Relaxed surfaces of Co3MnGa2 (P4/nmm)

Miller indices refer to the conventional cell with roughly a = 4.0 Å, c = 8.6 Å. A slab's termination, or an adsorbate's site, needn't be the most stable one. Unless it was free, the lattice is the bulk crystal's, which may come from another functional.

A (100) slab (24 Co, 16 Ga and 8 Mn atoms), relaxed in r2SCAN:
48
Lattice="4.0573 0 0 0 16.8958 0 0 0 20.366" pbc="T T F"
Ga 2.029 0.038 6.994
Ga 2.029 8.486 6.994
Co 0 1.351 7.145
Co 0 4.279 7.095
Co 0 7.036 7.095
Co 0 9.799 7.145
Co 0 12.727 7.095
Co 0 15.484 7.095
Mn 2.029 2.809 7.201
Ga 2.029 5.627 7.201
Mn 2.029 11.257 7.201
Ga 2.029 14.075 7.201
Mn 0 5.635 9.14
Ga 0 8.396 9.144
Mn 0 14.083 9.14
Ga 0 16.844 9.144
Co 2.029 1.377 9.175
Ga 0 2.838 9.157
Co 2.029 4.222 9.191
Co 2.029 7.07 9.181
Co 2.029 9.825 9.175
Ga 0 11.286 9.157
Co 2.029 12.67 9.191
Co 2.029 15.518 9.181
Ga 2.029 0.052 11.222
Co 0 1.377 11.185
Mn 2.029 2.813 11.226
Co 0 4.226 11.175
Ga 2.029 5.61 11.209
Co 0 7.071 11.191
Ga 2.029 8.5 11.222
Co 0 9.825 11.185
Mn 2.029 11.261 11.226
Co 0 12.674 11.175
Ga 2.029 14.058 11.209
Co 0 15.518 11.191
Ga 0 2.82 13.165
Mn 0 5.639 13.165
Co 2.029 7.097 13.221
Ga 0 11.268 13.165
Mn 0 14.087 13.165
Co 2.029 15.544 13.221
Co 2.029 1.412 13.271
Co 2.029 4.168 13.271
Co 2.029 9.86 13.271
Co 2.029 12.616 13.271
Ga 0 8.41 13.372
Ga 0 16.858 13.372

A (100) slab with H added as an adsorbate (48 Co, 32 Ga, 1 H and 16 Mn atoms, net moment 0.4 μB), relaxed in r2SCAN with the first 48 atoms held:
97
Lattice="8.1147 0 0 0 16.8958 0 0 0 20.366" pbc="T T F"
Ga 2.029 0.038 5.744
Ga 6.086 0.038 5.744
Ga 2.029 8.486 5.744
Ga 6.086 8.486 5.744
Co 0 4.279 5.845
Co 4.057 4.279 5.845
Co 0 7.036 5.845
Co 4.057 7.036 5.845
Co 0 12.727 5.845
Co 4.057 12.727 5.845
Co 0 15.484 5.845
Co 4.057 15.484 5.845
Co 0 1.351 5.895
Co 4.057 1.351 5.895
Co 0 9.799 5.895
Co 4.057 9.799 5.895
Mn 2.029 2.809 5.951
Mn 6.086 2.809 5.951
Ga 2.029 5.627 5.951
Ga 6.086 5.627 5.951
Mn 2.029 11.257 5.951
Mn 6.086 11.257 5.951
Ga 2.029 14.075 5.951
Ga 6.086 14.075 5.951
Co 2.029 1.377 7.925
Co 6.086 1.377 7.925
Ga 0 2.838 7.907
Ga 4.057 2.838 7.907
Co 2.029 4.222 7.941
Co 6.086 4.222 7.941
Mn 0 5.635 7.89
Mn 4.057 5.635 7.89
Co 2.029 7.07 7.931
Co 6.086 7.07 7.931
Ga 0 8.396 7.894
Ga 4.057 8.396 7.894
Co 2.029 9.825 7.925
Co 6.086 9.825 7.925
Ga 0 11.286 7.907
Ga 4.057 11.286 7.907
Co 2.029 12.67 7.941
Co 6.086 12.67 7.941
Mn 0 14.083 7.89
Mn 4.057 14.083 7.89
Co 2.029 15.518 7.931
Co 6.086 15.518 7.931
Ga 0 16.844 7.894
Ga 4.057 16.844 7.894
Co 4.06 1.38 9.926
Co 8.112 1.38 9.926
Co 0.001 4.223 9.926
Co 4.056 4.223 9.926
Co -0.001 7.069 9.941
Co 4.058 7.069 9.941
Co 0.004 9.825 9.933
Co 4.054 9.825 9.933
Co 0.002 12.674 9.929
Co 4.055 12.674 9.929
Ga 2.029 14.057 9.94
Ga 2.029 0.049 9.964
Ga 6.086 0.045 9.976
Mn 2.029 2.811 9.971
Mn 6.086 2.812 9.972
Ga 2.029 5.61 9.96
Ga 6.086 5.609 9.96
Ga 2.029 8.497 9.972
Ga 6.086 8.5 9.971
Mn 2.029 11.257 9.965
Mn 6.086 11.257 9.973
Ga 6.086 14.058 9.973
Co 0.008 15.511 9.951
Co 4.049 15.511 9.951
Ga 0.004 2.814 11.914
Ga 4.054 2.814 11.914
Mn 0 5.637 11.916
Mn 4.058 5.637 11.916
Ga 4.07 11.262 11.915
Ga 8.102 11.262 11.915
Co 2.029 1.396 11.997
Co 6.086 1.414 12.013
Co 2.029 4.165 12.016
Co 6.086 4.164 12.016
Co 2.029 7.095 11.972
Co 6.086 7.097 11.972
Co 2.029 9.881 12.006
Co 6.086 9.853 12.023
Co 2.029 12.568 12.023
Co 6.086 12.615 12.017
Mn 0.007 14.079 11.956
Mn 4.05 14.079 11.956
Co 6.086 15.538 11.99
Co 2.029 15.56 12.003
Ga 0.005 8.407 12.122
Ga 4.052 8.407 12.122
Ga 4.064 16.866 12.119
Ga 8.108 16.866 12.119
H 2.029 14.065 12.836

A (100) slab with S added as an adsorbate (48 Co, 32 Ga, 16 Mn and 1 S atoms, net moment 0.8 μB), relaxed in r2SCAN with the first 48 atoms held:
97
Lattice="8.1147 0 0 0 16.8958 0 0 0 20.366" pbc="T T F"
Ga 2.029 0.038 5.744
Ga 6.086 0.038 5.744
Ga 2.029 8.486 5.744
Ga 6.086 8.486 5.744
Co 0 4.279 5.845
Co 4.057 4.279 5.845
Co 0 7.036 5.845
Co 4.057 7.036 5.845
Co 0 12.727 5.845
Co 4.057 12.727 5.845
Co 0 15.484 5.845
Co 4.057 15.484 5.845
Co 0 1.351 5.895
Co 4.057 1.351 5.895
Co 0 9.799 5.895
Co 4.057 9.799 5.895
Mn 2.029 2.809 5.951
Mn 6.086 2.809 5.951
Ga 2.029 5.627 5.951
Ga 6.086 5.627 5.951
Mn 2.029 11.257 5.951
Mn 6.086 11.257 5.951
Ga 2.029 14.075 5.951
Ga 6.086 14.075 5.951
Co 2.029 1.377 7.925
Co 6.086 1.377 7.925
Ga 0 2.838 7.907
Ga 4.057 2.838 7.907
Co 2.029 4.222 7.941
Co 6.086 4.222 7.941
Mn 0 5.635 7.89
Mn 4.057 5.635 7.89
Co 2.029 7.07 7.931
Co 6.086 7.07 7.931
Ga 0 8.396 7.894
Ga 4.057 8.396 7.894
Co 2.029 9.825 7.925
Co 6.086 9.825 7.925
Ga 0 11.286 7.907
Ga 4.057 11.286 7.907
Co 2.029 12.67 7.941
Co 6.086 12.67 7.941
Mn 0 14.083 7.89
Mn 4.057 14.083 7.89
Co 2.029 15.518 7.931
Co 6.086 15.518 7.931
Ga 0 16.844 7.894
Ga 4.057 16.844 7.894
Ga 6.09 0.106 9.929
Co 0.012 1.393 9.923
Co 4.051 1.397 9.928
Co 0.003 4.23 9.922
Co 4.058 4.224 9.926
Co 0.002 7.064 9.943
Co 4.059 7.067 9.939
Co 0.004 9.813 9.921
Co 4.06 9.815 9.923
Co 0.016 12.667 9.945
Co 4.049 12.667 9.945
Ga 2.03 0.049 9.963
Mn 2.029 2.824 9.962
Mn 6.09 2.825 9.968
Ga 2.033 5.61 9.958
Ga 6.086 5.61 9.959
Ga 2.03 8.484 9.965
Ga 6.089 8.489 9.967
Mn 2.031 11.236 9.958
Mn 6.09 11.249 9.971
Ga 6.089 14.007 9.954
Ga 2.033 14.055 9.95
Co 4.081 15.512 10
Co 8.097 15.513 10.009
Ga 0.006 2.836 11.918
Ga 4.057 2.826 11.935
Mn 0 5.634 11.919
Mn 4.063 5.637 11.917
Ga 4.075 11.226 11.91
Ga 8.107 11.227 11.908
Co 6.092 15.559 11.875
Co 2.015 1.423 11.977
Co 6.108 1.423 12.001
Co 2.041 4.174 12.009
Co 6.078 4.169 12.013
Co 2.031 7.086 11.972
Co 6.089 7.091 11.97
Co 2.027 9.84 11.991
Co 6.096 9.834 12.009
Co 2.036 12.523 12.027
Co 6.092 12.594 12.019
Mn 0.023 14.054 12.037
Mn 4.046 14.054 12.036
Co 2.036 15.599 12.011
Ga 4.067 0.016 12.116
Ga 0.005 8.394 12.136
Ga 4.059 8.398 12.124
Ga 0 0.006 12.153
S 2.024 14.066 13.539

A (100) slab (48 Co, 32 Ga and 16 Mn atoms), relaxed in r2SCAN with the first 48 atoms held:
96
Lattice="8.1147 0 0 0 16.8958 0 0 0 20.366" pbc="T T F"
Ga 2.029 0.038 5.744
Ga 6.086 0.038 5.744
Ga 2.029 8.486 5.744
Ga 6.086 8.486 5.744
Co 0 4.279 5.845
Co 4.057 4.279 5.845
Co 0 7.036 5.845
Co 4.057 7.036 5.845
Co 0 12.727 5.845
Co 4.057 12.727 5.845
Co 0 15.484 5.845
Co 4.057 15.484 5.845
Co 0 1.351 5.895
Co 4.057 1.351 5.895
Co 0 9.799 5.895
Co 4.057 9.799 5.895
Mn 2.029 2.809 5.951
Mn 6.086 2.809 5.951
Ga 2.029 5.627 5.951
Ga 6.086 5.627 5.951
Mn 2.029 11.257 5.951
Mn 6.086 11.257 5.951
Ga 2.029 14.075 5.951
Ga 6.086 14.075 5.951
Co 2.029 1.377 7.925
Co 6.086 1.377 7.925
Ga 0 2.838 7.907
Ga 4.057 2.838 7.907
Co 2.029 4.222 7.941
Co 6.086 4.222 7.941
Mn 0 5.635 7.89
Mn 4.057 5.635 7.89
Co 2.029 7.07 7.931
Co 6.086 7.07 7.931
Ga 0 8.396 7.894
Ga 4.057 8.396 7.894
Co 2.029 9.825 7.925
Co 6.086 9.825 7.925
Ga 0 11.286 7.907
Ga 4.057 11.286 7.907
Co 2.029 12.67 7.941
Co 6.086 12.67 7.941
Mn 0 14.083 7.89
Mn 4.057 14.083 7.89
Co 2.029 15.518 7.931
Co 6.086 15.518 7.931
Ga 0 16.844 7.894
Ga 4.057 16.844 7.894
Co 0 1.376 9.933
Co 4.057 1.378 9.938
Co 0 4.225 9.925
Co 4.057 4.222 9.926
Co 0 7.067 9.942
Co 4.057 7.069 9.94
Co 0 9.823 9.935
Co 4.057 9.825 9.935
Co 0 12.672 9.926
Co 4.057 12.671 9.926
Co 0 15.516 9.943
Co 4.057 15.516 9.939
Ga 6.087 0.05 9.971
Ga 2.028 0.05 9.971
Mn 2.027 2.81 9.975
Mn 6.087 2.81 9.974
Ga 2.03 5.609 9.96
Ga 6.084 5.609 9.96
Ga 2.028 8.498 9.972
Ga 6.086 8.498 9.972
Mn 2.028 11.258 9.975
Mn 6.086 11.258 9.975
Ga 2.029 14.057 9.959
Ga 6.085 14.057 9.96
Ga 0 2.823 11.913
Ga 4.057 2.818 11.923
Mn 0 5.636 11.917
Mn 4.057 5.637 11.916
Ga 0 11.267 11.914
Ga 4.057 11.265 11.916
Mn -0.001 14.085 11.916
Mn 4.057 14.086 11.916
Co 2.018 1.41 12.016
Co 6.096 1.41 12.016
Co 2.034 4.167 12.016
Co 6.08 4.167 12.015
Co 2.028 7.094 11.972
Co 6.086 7.094 11.972
Co 2.025 9.858 12.018
Co 6.089 9.858 12.018
Co 2.031 12.615 12.018
Co 6.083 12.615 12.017
Co 2.028 15.542 11.972
Co 6.086 15.543 11.972
Ga 0 8.405 12.128
Ga 4.057 8.406 12.12
Ga 0 16.853 12.136
Ga 4.057 16.857 12.115
